Relaxed structures: Pm-3m YAg(100) on Cmc21 Gd3GaO6(110)

6 cells of YAg(100) on 2 of Gd3GaO6(110), with [010] along [1-10]; the film is strained by +0.6% and −1.1% in the plane and +0.3% along its normal. The learned potential PET-MAD placed the film on the substrate, for up to three pairs of terminations. DFT then relaxed up to 6 Å on each side of the interface, with the rest of the substrate held and the rest of the film rigid, and the same atoms of each slab alone.

The interface (24 Ag, 12 Ga, 36 Gd, 72 O and 24 Y atoms), relaxed in r2SCAN+rVV10:
168
Lattice="0 7.1407 0 -10.8969 0 0 0 0 48" pbc="T T F"
O -9.717 6.855 6.784
O -4.268 6.855 6.784
O -9.593 2.862 7.035
O -4.144 2.862 7.035
Gd -10.438 4.82 7.062
Gd -4.989 4.82 7.062
Ga -10.406 1.279 7.516
Ga -4.958 1.279 7.516
O -6.751 1.398 7.834
O -1.303 1.398 7.834
O -6.684 4.799 8.305
O -1.236 4.799 8.305
Gd -7.948 6.745 8.41
Gd -2.499 6.745 8.41
Gd -8.13 3.044 8.94
Gd -2.681 3.044 8.94
O -9.342 4.996 8.87
O -3.894 4.996 8.87
O -9.433 1.11 9.186
O -3.984 1.11 9.186
O -6.743 6.877 10.292
O -1.294 6.877 10.292
Gd -10.889 4.856 10.472
Gd -5.44 4.856 10.472
O -6.676 2.964 10.675
O -1.228 2.964 10.675
O -9.405 3.222 10.962
O -3.957 3.222 10.962
Gd -10.637 1.367 11.073
Gd -5.189 1.367 11.073
O -9.585 6.468 11.683
O -4.137 6.468 11.683
Ga -7.759 6.652 11.821
Ga -2.311 6.652 11.821
O -6.8 5.167 12.431
O -1.352 5.167 12.431
Gd -7.929 3.183 12.552
Gd -2.481 3.183 12.552
O -7.005 0.855 12.892
O -1.556 0.855 12.892
O -9.729 1.53 13.431
O -4.281 1.53 13.431
Gd -10.653 6.341 13.771
Gd -5.205 6.341 13.771
O -9.524 4.358 13.892
O -4.076 4.358 13.892
Ga -10.483 2.873 14.502
Ga -5.035 2.873 14.502
O -6.854 3.081 14.669
O -1.406 3.081 14.669
Gd -7.929 1.04 15.238
Gd -2.481 1.04 15.238
O -6.688 6.309 15.421
O -1.239 6.309 15.421
O -9.412 6.579 15.637
O -3.963 6.579 15.637
Gd -8.181 4.657 15.926
Gd -2.732 4.657 15.926
O -9.524 2.607 16.086
O -4.076 2.607 16.086
O -6.8 1.363 17.199
O -1.352 1.363 17.199
Gd -5.457 6.453 17.359
Gd -0.008 6.453 17.359
O -6.688 4.531 17.648
O -1.239 4.531 17.648
O -9.412 4.802 17.864
O -3.963 4.802 17.864
Gd -10.653 2.929 18.047
Gd -5.205 2.929 18.047
O -9.578 0.888 18.617
O -4.13 0.888 18.617
Ga -7.759 1.097 18.783
Ga -2.311 1.097 18.783
O -6.8 6.752 19.394
O -1.352 6.752 19.394
Gd -7.929 4.769 19.515
Gd -2.481 4.769 19.515
O -7.005 2.44 19.855
O -1.556 2.44 19.855
O -9.729 3.115 20.393
O -4.281 3.115 20.393
Gd -10.653 0.786 20.733
Gd -5.205 0.786 20.733
O -9.524 5.944 20.854
O -4.076 5.944 20.854
Ga -10.484 4.447 21.44
Ga -5.021 4.459 21.472
O -6.838 4.648 21.613
O -1.396 4.661 21.68
Gd -7.878 2.635 22.259
Gd -2.519 2.659 22.319
O -6.69 0.744 22.373
O -1.227 0.834 22.415
O -9.389 1.02 22.583
O -3.977 1.034 22.576
Gd -8.126 6.216 22.826
Gd -2.756 6.291 22.873
O -9.538 4.119 23.024
O -4.084 4.248 23.071
Gd -10.786 0.937 24.264
O -6.852 2.908 24.272
Gd -5.512 0.914 24.357
O -1.4 2.923 24.443
O -6.663 6.006 24.547
O -1.18 6.191 24.593
O -9.398 6.345 24.707
O -3.944 6.444 24.813
Gd -10.646 4.464 24.921
Gd -5.112 4.471 25.132
O -4.145 2.336 25.388
O -9.668 2.331 25.762
Ga -7.707 2.862 26.041
Ga -2.518 2.869 25.967
Gd -7.966 6.28 26.316
Gd -2.426 6.602 26.343
O -6.916 1.078 26.359
O -3.143 4.49 26.692
O -1.663 1.588 27.063
O -5.919 5.591 27.556
Y -10.419 2.057 27.84
Y -5.921 0.637 28.276
Y -3.888 4.88 28.749
Y -7.206 4.338 28.846
Y -2.749 1.356 29.118
Y -10.6 5.451 29.111
Ag -8.478 0.145 29.752
Ag -5.213 2.744 30.422
Ag -9.23 2.976 30.543
Ag -1.451 3.392 30.52
Ag -1.931 6.292 30.785
Ag -5.268 6.599 30.928
Y -10.857 1.116 32.11
Y -7.226 1.282 32.258
Y -7.25 4.83 32.313
Y -3.611 4.605 32.396
Y -3.526 1.162 32.495
Y -10.769 4.736 32.53
Ag -9.012 2.954 34.172
Ag -5.38 2.954 34.172
Ag -1.747 2.954 34.172
Ag -9.012 6.525 34.172
Ag -5.38 6.525 34.172
Ag -1.747 6.525 34.172
Y -10.828 1.169 35.983
Y -7.196 1.169 35.983
Y -3.563 1.169 35.983
Y -10.828 4.739 35.983
Y -7.196 4.739 35.983
Y -3.563 4.739 35.983
Ag -9.009 2.958 37.772
Ag -5.377 2.958 37.772
Ag -1.745 2.958 37.772
Ag -9.009 6.528 37.772
Ag -5.377 6.528 37.772
Ag -1.745 6.528 37.772
Y -10.828 1.167 39.6
Y -7.196 1.167 39.6
Y -3.563 1.167 39.6
Y -10.828 4.737 39.6
Y -7.196 4.737 39.6
Y -3.563 4.737 39.6
Ag -9.01 2.956 41.318
Ag -5.378 2.956 41.318
Ag -1.745 2.956 41.318
Ag -9.01 6.526 41.318
Ag -5.378 6.526 41.318
Ag -1.745 6.526 41.318

The strained slab of Pm-3m YAg(100) alone (24 Ag and 24 Y atoms), relaxed in r2SCAN+rVV10:
48
Lattice="0 7.1407 0 -10.8969 0 0 0 0 25.6" pbc="T T F"
Y -10.833 1.09 6.597
Y -7.2 1.09 6.597
Y -3.568 1.09 6.597
Y -10.833 4.66 6.597
Y -7.2 4.66 6.597
Y -3.568 4.66 6.597
Ag -9.017 2.875 8.225
Ag -5.385 2.875 8.225
Ag -1.752 2.875 8.225
Ag -9.017 6.446 8.225
Ag -5.385 6.446 8.225
Ag -1.752 6.446 8.225
Y -10.834 1.089 10.097
Y -7.202 1.089 10.097
Y -3.569 1.089 10.097
Y -10.834 4.66 10.097
Y -7.202 4.66 10.097
Y -3.569 4.66 10.097
Ag -9.018 2.874 11.895
Ag -5.386 2.874 11.895
Ag -1.753 2.874 11.895
Ag -9.018 6.445 11.895
Ag -5.386 6.445 11.895
Ag -1.753 6.445 11.895
Y -10.834 1.089 13.706
Y -7.202 1.089 13.706
Y -3.57 1.089 13.706
Y -10.834 4.66 13.706
Y -7.202 4.66 13.706
Y -3.57 4.66 13.706
Ag -9.015 2.878 15.494
Ag -5.383 2.878 15.494
Ag -1.751 2.878 15.494
Ag -9.015 6.448 15.494
Ag -5.383 6.448 15.494
Ag -1.751 6.448 15.494
Y -10.834 1.087 17.322
Y -7.202 1.087 17.322
Y -3.57 1.087 17.322
Y -10.834 4.657 17.322
Y -7.202 4.657 17.322
Y -3.57 4.657 17.322
Ag -9.016 2.876 19.04
Ag -5.384 2.876 19.04
Ag -1.752 2.876 19.04
Ag -9.016 6.446 19.04
Ag -5.384 6.446 19.04
Ag -1.752 6.446 19.04

The interface (24 Ag, 12 Ga, 36 Gd, 72 O and 24 Y atoms), relaxed in r2SCAN+rVV10:
168
Lattice="0 7.1407 0 -10.8969 0 0 0 0 48" pbc="T T F"
O -9.717 6.855 6.916
O -4.268 6.855 6.916
O -9.593 2.862 7.167
O -4.144 2.862 7.167
Gd -10.438 4.82 7.194
Gd -4.989 4.82 7.194
Ga -10.406 1.279 7.648
Ga -4.958 1.279 7.648
O -6.751 1.398 7.966
O -1.303 1.398 7.966
O -6.684 4.799 8.437
O -1.236 4.799 8.437
Gd -7.948 6.745 8.542
Gd -2.499 6.745 8.542
O -9.342 4.996 9.002
O -3.894 4.996 9.002
Gd -8.13 3.044 9.072
Gd -2.681 3.044 9.072
O -9.433 1.11 9.318
O -3.984 1.11 9.318
O -6.743 6.877 10.424
O -1.294 6.877 10.424
Gd -10.889 4.856 10.604
Gd -5.44 4.856 10.604
O -6.676 2.964 10.807
O -1.228 2.964 10.807
O -9.405 3.222 11.094
O -3.957 3.222 11.094
Gd -10.637 1.367 11.205
Gd -5.189 1.367 11.205
O -9.585 6.468 11.815
O -4.137 6.468 11.815
Ga -7.759 6.652 11.953
Ga -2.311 6.652 11.953
O -6.8 5.167 12.563
O -1.352 5.167 12.563
Gd -7.929 3.183 12.685
Gd -2.481 3.183 12.685
O -7.005 0.855 13.024
O -1.556 0.855 13.024
O -9.729 1.53 13.563
O -4.281 1.53 13.563
Gd -10.653 6.341 13.903
Gd -5.205 6.341 13.903
O -9.524 4.358 14.024
O -4.076 4.358 14.024
Ga -10.483 2.873 14.634
Ga -5.035 2.873 14.634
O -6.854 3.081 14.801
O -1.406 3.081 14.801
Gd -7.929 1.04 15.371
Gd -2.481 1.04 15.371
O -6.688 6.309 15.553
O -1.239 6.309 15.553
O -9.412 6.579 15.769
O -3.963 6.579 15.769
Gd -8.181 4.657 16.058
Gd -2.732 4.657 16.058
O -9.524 2.607 16.218
O -4.076 2.607 16.218
O -6.8 1.363 17.331
O -1.352 1.363 17.331
Gd -5.457 6.453 17.492
Gd -0.008 6.453 17.492
O -6.688 4.531 17.781
O -1.239 4.531 17.781
O -9.412 4.802 17.997
O -3.963 4.802 17.997
Gd -10.653 2.929 18.179
Gd -5.205 2.929 18.179
O -9.578 0.888 18.749
O -4.13 0.888 18.749
Ga -7.759 1.097 18.915
Ga -2.311 1.097 18.915
O -6.8 6.752 19.526
O -1.352 6.752 19.526
Gd -7.929 4.769 19.647
Gd -2.481 4.769 19.647
O -7.005 2.44 19.987
O -1.556 2.44 19.987
O -9.729 3.115 20.525
O -4.281 3.115 20.525
Gd -10.653 0.786 20.865
Gd -5.205 0.786 20.865
O -9.524 5.944 20.986
O -4.076 5.944 20.986
Ga -10.488 4.463 21.578
Ga -5.037 4.462 21.582
O -6.851 4.662 21.775
O -1.404 4.664 21.759
Gd -2.476 2.61 22.32
Gd -7.934 2.619 22.36
O -1.234 0.749 22.507
O -6.689 0.757 22.513
O -9.413 1.001 22.757
O -3.964 1.007 22.751
Gd -8.186 6.24 23.021
Gd -2.723 6.24 23.013
O -9.539 4.218 23.157
O -4.079 4.196 23.154
O -6.791 2.897 24.321
O -1.323 2.9 24.26
Gd -10.875 0.927 24.506
Gd -5.438 0.929 24.487
O -6.656 6.14 24.687
O -1.205 6.151 24.694
O -3.959 6.337 25.027
Gd -10.692 4.412 25.108
Gd -5.251 4.413 25.09
O -9.395 6.332 25.09
O -9.51 2.524 25.662
O -4.126 2.502 25.671
Ga -2.34 2.696 25.851
Ga -7.727 2.704 25.981
O -1.46 1.182 26.439
Gd -7.81 6.343 26.536
Gd -2.439 6.349 26.52
O -6.835 1.179 26.557
O -1.685 4.238 26.632
O -7.04 4.234 26.8
Ag -5.075 0.938 28.334
Ag -4.983 4.91 28.549
Ag -0.965 1.354 28.648
Ag -8.835 1.371 28.719
Ag -8.844 4.46 28.789
Ag -0.957 4.458 28.754
Y -6.718 2.913 30.335
Y -3.173 2.906 30.281
Y -3.203 6.522 30.296
Y -10.4 6.477 30.381
Y -6.782 6.518 30.351
Y -10.401 2.898 30.729
Ag -4.95 4.708 32.123
Ag -4.945 1.119 32.218
Ag -8.476 4.748 32.197
Ag -1.473 4.764 32.178
Ag -1.427 1.045 32.267
Ag -8.531 1.054 32.289
Y -10.412 2.899 34.012
Y -6.78 2.899 34.012
Y -3.147 2.899 34.012
Y -10.412 6.469 34.012
Y -6.78 6.469 34.012
Y -3.147 6.469 34.012
Ag -8.596 1.114 35.823
Ag -4.964 1.114 35.823
Ag -1.331 1.114 35.823
Ag -8.596 4.684 35.823
Ag -4.964 4.684 35.823
Ag -1.331 4.684 35.823
Y -10.412 2.899 37.624
Y -6.78 2.899 37.624
Y -3.147 2.899 37.624
Y -10.412 6.469 37.624
Y -6.78 6.469 37.624
Y -3.147 6.469 37.624
Ag -8.594 1.117 39.499
Ag -4.962 1.117 39.499
Ag -1.33 1.117 39.499
Ag -8.594 4.687 39.499
Ag -4.962 4.687 39.499
Ag -1.33 4.687 39.499
Y -10.408 2.901 41.159
Y -6.776 2.901 41.159
Y -3.144 2.901 41.159
Y -10.408 6.472 41.159
Y -6.776 6.472 41.159
Y -3.144 6.472 41.159

The strained slab of Pm-3m YAg(100) alone (24 Ag and 24 Y atoms), relaxed in r2SCAN+rVV10:
48
Lattice="0 7.1407 0 -10.8969 0 0 0 0 25.6" pbc="T T F"
Ag -8.602 1.277 6.562
Ag -4.972 1.279 6.565
Ag -1.356 1.277 6.564
Ag -8.602 4.402 6.565
Ag -4.97 4.401 6.567
Ag -1.358 4.402 6.566
Y -10.425 6.41 8.143
Y -6.793 6.41 8.147
Y -3.161 6.41 8.15
Y -10.426 2.838 8.383
Y -6.793 2.838 8.389
Y -3.161 2.838 8.395
Ag -8.612 0.96 10.101
Ag -4.98 0.958 10.104
Ag -1.342 0.957 10.102
Ag -8.612 4.717 10.099
Ag -4.979 4.719 10.101
Ag -1.342 4.721 10.099
Y -10.427 2.837 11.894
Y -6.794 2.837 11.894
Y -3.162 2.837 11.894
Y -10.427 6.408 11.894
Y -6.794 6.408 11.894
Y -3.162 6.408 11.894
Ag -8.611 1.052 13.705
Ag -4.978 1.052 13.705
Ag -1.346 1.052 13.705
Ag -8.611 4.622 13.705
Ag -4.978 4.622 13.705
Ag -1.346 4.622 13.705
Y -10.427 2.837 15.506
Y -6.794 2.837 15.506
Y -3.162 2.837 15.506
Y -10.427 6.407 15.506
Y -6.794 6.407 15.506
Y -3.162 6.407 15.506
Ag -8.609 1.055 17.38
Ag -4.977 1.055 17.38
Ag -1.344 1.055 17.38
Ag -8.609 4.626 17.38
Ag -4.977 4.626 17.38
Ag -1.344 4.626 17.38
Y -10.423 2.84 19.041
Y -6.79 2.84 19.041
Y -3.158 2.84 19.041
Y -10.423 6.41 19.041
Y -6.79 6.41 19.041
Y -3.158 6.41 19.041
